Relaxed structures: Pm-3m ScPt3(100) on Cmcm HfSi2(010)

4 cells of ScPt3(100) on 5 of HfSi2(010), with [001] along [10-2]; the film is strained by +2.7% and +2.4% in the plane and −2.4% along its normal. The learned potential PET-MAD placed the film on the substrate, for up to three pairs of terminations. DFT then relaxed up to 6 Å on each side of the interface, with the rest of the substrate held and the rest of the film rigid, and the same atoms of each slab alone.

The interface (20 Hf, 36 Pt, 12 Sc and 40 Si atoms), relaxed in r2SCAN+rVV10:
108
Lattice="-7.2765 3.6495 0 -3.6382 -7.299 0 0 0 38.4" pbc="T T F"
Si -4.549 -5.474 6.916
Si -8.187 -1.825 6.916
Si -4.549 -1.825 6.916
Si -0.911 -1.825 6.916
Si -4.549 1.825 6.916
Hf -10.008 -3.65 7.619
Hf -6.369 -3.65 7.619
Hf -2.731 -3.65 7.619
Hf -6.369 0 7.619
Hf -2.731 0 7.619
Si -6.368 -5.472 9.687
Si -2.73 -5.472 9.687
Si -8.19 -3.647 9.692
Si -4.551 -3.647 9.692
Si -6.368 -1.822 9.687
Si -2.73 -1.822 9.687
Si -8.19 0.003 9.692
Si -4.551 0.003 9.692
Si -0.913 0.003 9.692
Si -6.368 1.827 9.687
Hf -4.548 -5.474 11.802
Hf -8.186 -1.825 11.802
Hf -4.548 -1.825 11.802
Hf -0.91 -1.825 11.802
Hf -4.548 1.825 11.802
Si -10.005 -3.649 12.561
Si -6.367 -3.649 12.561
Si -2.729 -3.65 12.561
Si -6.367 0 12.561
Si -2.729 0 12.561
Si -8.186 -3.649 14.113
Si -4.548 -3.65 14.113
Si -8.186 0 14.113
Si -4.548 0 14.113
Si -0.91 0 14.113
Hf -6.367 -5.474 14.871
Hf -2.729 -5.474 14.871
Hf -6.367 -1.825 14.871
Hf -2.729 -1.825 14.871
Hf -6.367 1.825 14.871
Si -4.548 -5.475 16.995
Si -6.385 -3.651 17.009
Si -2.75 -3.655 16.973
Si -9.987 -3.649 17.009
Si -8.185 -1.843 17.01
Si -4.553 -1.804 16.975
Si -6.367 -0.001 16.996
Si -2.708 0.004 16.972
Si -8.181 1.802 16.975
Si -4.549 1.841 17.01
Hf -4.562 -3.567 19.044
Hf -0.895 -0.084 19.044
Hf -8.274 -0.015 19.049
Hf -4.46 0.013 19.048
Hf -8.186 -3.651 19.168
Si -6.153 -5.538 20.183
Si -2.942 -5.414 20.183
Si -2.729 -1.825 20.223
Si -6.301 -1.619 20.175
Si -6.433 1.616 20.175
Pt -10.195 -3.702 21.476
Pt -6.177 -3.6 21.477
Pt -8.235 -1.633 21.476
Pt -4.498 1.63 21.475
Pt -3.48 -3.693 21.772
Pt -4.594 -1.071 21.776
Pt -1.976 0.041 21.774
Pt -8.14 1.068 21.776
Sc -4.548 -5.475 23.696
Sc -8.187 -3.651 23.713
Sc -6.367 -0.001 23.7
Pt -5.4 -2.748 23.834
Pt -9.086 -0.854 23.833
Pt -3.648 0.853 23.834
Pt -7.335 2.747 23.834
Sc -2.729 -1.826 23.873
Pt -6.378 -4.571 25.665
Pt -3.643 -3.671 25.734
Pt -9.995 -2.73 25.665
Pt -7.269 -1.837 25.666
Pt -4.568 -0.907 25.734
Pt -1.814 0.019 25.734
Pt -8.167 0.906 25.734
Pt -5.465 1.835 25.666
Sc -4.551 -5.475 27.635
Sc -8.189 -3.651 27.635
Pt -5.455 -2.738 27.637
Sc -2.732 -1.826 27.635
Pt -9.094 -0.913 27.637
Sc -6.37 -0.001 27.635
Pt -3.636 0.912 27.637
Pt -7.275 2.736 27.637
Pt -6.368 -4.56 29.591
Pt -3.638 -3.651 29.591
Pt -10.006 -2.735 29.591
Pt -7.276 -1.826 29.591
Pt -4.548 -0.91 29.591
Pt -1.819 -0.001 29.591
Pt -8.187 0.915 29.591
Pt -5.457 1.824 29.591
Sc -4.551 -5.473 31.515
Sc -8.19 -3.649 31.515
Pt -5.458 -2.737 31.469
Sc -2.732 -1.824 31.515
Pt -9.096 -0.912 31.469
Sc -6.37 0.001 31.515
Pt -3.639 0.913 31.469
Pt -7.277 2.738 31.469

The strained slab of Pm-3m ScPt3(100) alone (36 Pt and 12 Sc atoms), relaxed in r2SCAN+rVV10:
48
Lattice="-7.2765 3.6495 0 -3.6382 -7.299 0 0 0 23.04" pbc="T T F"
Pt -6.367 -4.564 6.761
Pt -3.638 -3.652 6.761
Pt -10.005 -2.739 6.761
Pt -7.276 -1.827 6.761
Pt -4.548 -0.915 6.761
Pt -1.819 -0.002 6.761
Pt -8.186 0.91 6.761
Pt -5.457 1.822 6.761
Sc -4.548 -5.477 8.52
Sc -8.186 -3.652 8.52
Sc -2.729 -1.827 8.52
Sc -6.367 -0.003 8.52
Pt -5.457 -2.74 8.597
Pt -9.095 -0.915 8.597
Pt -3.638 0.91 8.597
Pt -7.276 2.734 8.597
Pt -6.367 -4.564 10.498
Pt -3.638 -3.653 10.498
Pt -10.005 -2.739 10.498
Pt -7.276 -1.828 10.498
Pt -4.548 -0.915 10.498
Pt -1.818 -0.003 10.498
Pt -8.186 0.91 10.498
Pt -5.457 1.822 10.498
Sc -4.55 -5.477 12.411
Sc -8.188 -3.653 12.411
Pt -5.455 -2.74 12.414
Sc -2.731 -1.828 12.411
Pt -9.093 -0.915 12.414
Sc -6.369 -0.003 12.411
Pt -3.635 0.91 12.414
Pt -7.274 2.734 12.414
Pt -6.367 -4.562 14.367
Pt -3.637 -3.652 14.367
Pt -10.005 -2.737 14.367
Pt -7.275 -1.828 14.367
Pt -4.548 -0.912 14.367
Pt -1.818 -0.003 14.367
Pt -8.186 0.913 14.367
Pt -5.456 1.822 14.367
Pt -5.457 -2.739 16.245
Pt -9.095 -0.914 16.245
Pt -3.638 0.911 16.245
Pt -7.276 2.736 16.245
Sc -4.551 -5.475 16.291
Sc -8.189 -3.65 16.291
Sc -2.731 -1.826 16.291
Sc -6.37 -0.001 16.291

The interface (20 Hf, 36 Pt, 12 Sc and 40 Si atoms), relaxed in r2SCAN+rVV10:
108
Lattice="-7.2765 3.6495 0 -3.6382 -7.299 0 0 0 38.4" pbc="T T F"
Hf -8.189 -3.652 7.299
Hf -4.551 -3.652 7.299
Hf -8.189 -0.002 7.299
Hf -4.551 -0.002 7.299
Hf -0.913 -0.002 7.299
Si -6.37 -5.476 7.505
Si -2.732 -5.476 7.505
Si -6.37 -1.827 7.505
Si -2.732 -1.827 7.505
Si -6.37 1.823 7.505
Si -4.549 -5.478 9.292
Si -8.187 -1.828 9.292
Si -4.549 -1.828 9.292
Si -0.91 -1.828 9.292
Si -4.549 1.821 9.292
Hf -10.005 -3.652 10.135
Hf -6.367 -3.652 10.135
Hf -2.729 -3.652 10.135
Hf -6.367 -0.003 10.135
Hf -2.729 -0.003 10.135
Si -6.367 -5.474 12.207
Si -2.729 -5.474 12.207
Si -8.186 -3.649 12.209
Si -4.548 -3.65 12.209
Si -6.367 -1.825 12.207
Si -2.729 -1.825 12.207
Si -8.186 0 12.209
Si -4.548 0 12.209
Si -0.91 0 12.209
Si -6.367 1.825 12.207
Hf -4.548 -5.474 14.309
Hf -8.186 -1.825 14.309
Hf -4.548 -1.825 14.309
Hf -0.91 -1.825 14.309
Hf -4.548 1.825 14.309
Si -10.005 -3.649 15.029
Si -6.361 -3.646 15.048
Si -2.735 -0.004 15.048
Si -2.726 -3.644 15.051
Si -6.369 -0.005 15.051
Si -8.196 -3.646 16.585
Si -4.543 -3.641 16.593
Si -8.186 0 16.604
Si -4.553 -0.009 16.593
Si -0.9 -0.003 16.584
Hf -6.367 -5.474 17.341
Hf -2.741 -5.485 17.388
Hf -6.353 -1.841 17.388
Hf -2.744 -1.809 17.388
Hf -6.355 1.835 17.387
Si -4.632 -5.155 19.417
Si -6.695 -3.737 19.418
Si -2.61 -3.683 19.394
Si -8.145 -1.696 19.419
Si -6.486 0.034 19.395
Si -2.403 0.087 19.418
Si -4.465 1.504 19.417
Si -8.227 1.697 19.417
Si -10.006 -3.65 19.8
Si -4.549 -1.826 19.812
Pt -4.497 -6.511 21.323
Pt -8.241 -4.439 21.323
Pt -5.334 -3.604 21.32
Pt -3.766 -0.047 21.319
Pt -2.752 -2.724 21.515
Pt -9.113 -1.854 21.531
Pt -6.348 -0.929 21.515
Pt -7.263 1.852 21.53
Pt -6.369 -5.476 23.334
Pt -10.007 -3.651 23.446
Pt -4.55 -1.826 23.437
Pt -8.188 -0.001 23.43
Sc -3.663 -4.575 23.456
Sc -7.263 -2.761 23.455
Sc -1.837 -0.891 23.455
Sc -5.437 0.923 23.456
Pt -4.562 -6.385 25.342
Pt -8.176 -4.568 25.342
Pt -5.462 -3.661 25.343
Pt -2.732 -2.737 25.346
Pt -9.098 -1.826 25.348
Pt -6.367 -0.916 25.346
Pt -3.638 0.009 25.343
Pt -7.279 1.824 25.348
Pt -6.367 -5.476 27.277
Sc -3.643 -4.564 27.275
Pt -10.005 -3.651 27.277
Sc -7.281 -2.739 27.275
Pt -4.548 -1.826 27.277
Sc -1.824 -0.914 27.275
Pt -8.186 -0.001 27.277
Sc -5.462 0.911 27.275
Pt -4.549 -6.388 29.231
Pt -8.188 -4.564 29.231
Pt -5.46 -3.648 29.231
Pt -2.73 -2.739 29.231
Pt -9.098 -1.823 29.231
Pt -6.369 -0.914 29.231
Pt -3.641 0.002 29.231
Pt -7.279 1.826 29.231
Pt -6.369 -5.474 31.109
Pt -10.007 -3.65 31.109
Pt -4.55 -1.825 31.109
Pt -8.188 0 31.109
Sc -3.644 -4.562 31.155
Sc -7.282 -2.737 31.155
Sc -1.825 -0.912 31.155
Sc -5.463 0.913 31.155

The interface (20 Hf, 36 Pt, 12 Sc and 40 Si atoms), relaxed in r2SCAN+rVV10:
108
Lattice="-7.2765 3.6495 0 -3.6382 -7.299 0 0 0 38.4" pbc="T T F"
Si -6.371 -5.476 7.174
Si -2.732 -5.476 7.174
Si -8.186 -3.646 7.183
Si -4.547 -3.646 7.183
Si -6.371 -1.827 7.174
Si -2.732 -1.827 7.174
Si -8.186 0.003 7.183
Si -4.547 0.003 7.183
Si -0.909 0.003 7.183
Si -6.371 1.823 7.174
Hf -4.549 -5.476 9.329
Hf -8.187 -1.827 9.329
Hf -4.549 -1.827 9.329
Hf -0.911 -1.827 9.329
Hf -4.549 1.823 9.329
Si -10.006 -3.651 9.988
Si -6.367 -3.651 9.988
Si -2.729 -3.651 9.988
Si -6.367 -0.002 9.988
Si -2.729 -0.002 9.988
Si -8.186 -3.649 11.566
Si -4.548 -3.65 11.566
Si -8.186 0 11.566
Si -4.548 0 11.566
Si -0.91 0 11.566
Hf -6.367 -5.474 12.324
Hf -2.729 -5.474 12.324
Hf -6.367 -1.825 12.324
Hf -2.729 -1.825 12.324
Hf -6.367 1.825 12.324
Si -4.548 -5.474 14.426
Si -10.005 -3.649 14.424
Si -6.367 -3.649 14.424
Si -2.729 -3.65 14.424
Si -8.186 -1.825 14.426
Si -4.548 -1.825 14.426
Si -0.91 -1.825 14.426
Si -6.367 0 14.424
Si -2.729 0 14.424
Si -4.548 1.825 14.426
Hf -4.56 -3.628 16.514
Hf -8.219 -0.006 16.51
Hf -4.523 0.017 16.514
Hf -0.898 -0.025 16.505
Hf -8.183 -3.652 16.553
Si -6.382 -1.795 17.295
Si -2.733 -1.815 17.259
Si -6.35 1.798 17.311
Si -2.857 -5.503 17.445
Si -6.251 -5.46 17.461
Si -8.243 -1.797 18.799
Si -0.917 -1.824 18.831
Si -4.559 -1.792 18.852
Si -4.494 1.775 18.868
Si -4.544 -5.503 19.447
Hf -2.755 -3.608 19.477
Hf -6.414 -0.006 19.496
Hf -2.725 -0.038 19.495
Hf -9.901 -3.77 19.576
Hf -6.425 -3.53 19.593
Pt -8.438 -2.091 21.239
Pt -7.792 -5.14 21.319
Pt -4.17 -6.798 21.583
Pt -4.827 -4.156 21.576
Pt -5.714 -1.507 21.564
Pt -6.886 1.467 21.622
Pt -2.171 -3.096 21.857
Pt -3.146 -0.5 21.93
Pt -9.459 -4.059 23.474
Sc -6.814 -3.238 23.468
Pt -7.615 -0.531 23.515
Pt -5.89 -5.872 23.579
Sc -3.078 -5.07 23.582
Pt -4.1 -2.37 23.627
Sc -5.032 0.518 23.564
Sc -1.239 -1.308 23.692
Pt -4.023 -6.826 25.505
Pt -7.699 -5.013 25.484
Pt -4.968 -4.124 25.508
Pt -2.203 -3.221 25.485
Pt -8.568 -2.3 25.472
Pt -5.87 -1.392 25.486
Pt -3.155 -0.453 25.48
Pt -6.758 1.361 25.502
Pt -5.857 -5.939 27.419
Sc -3.134 -5.027 27.416
Pt -9.495 -4.114 27.419
Sc -6.772 -3.202 27.416
Pt -4.038 -2.289 27.419
Sc -1.314 -1.377 27.416
Pt -7.676 -0.464 27.419
Sc -4.953 0.448 27.416
Pt -4.04 -6.851 29.372
Pt -7.678 -5.026 29.372
Pt -4.95 -4.111 29.372
Pt -2.221 -3.202 29.372
Pt -8.588 -2.286 29.372
Pt -5.859 -1.377 29.372
Pt -3.131 -0.461 29.372
Pt -6.769 1.363 29.372
Pt -5.86 -5.937 31.25
Sc -3.134 -5.025 31.296
Pt -9.498 -4.113 31.25
Sc -6.772 -3.2 31.296
Pt -4.04 -2.288 31.25
Sc -1.315 -1.375 31.296
Pt -7.679 -0.463 31.25
Sc -4.953 0.45 31.296
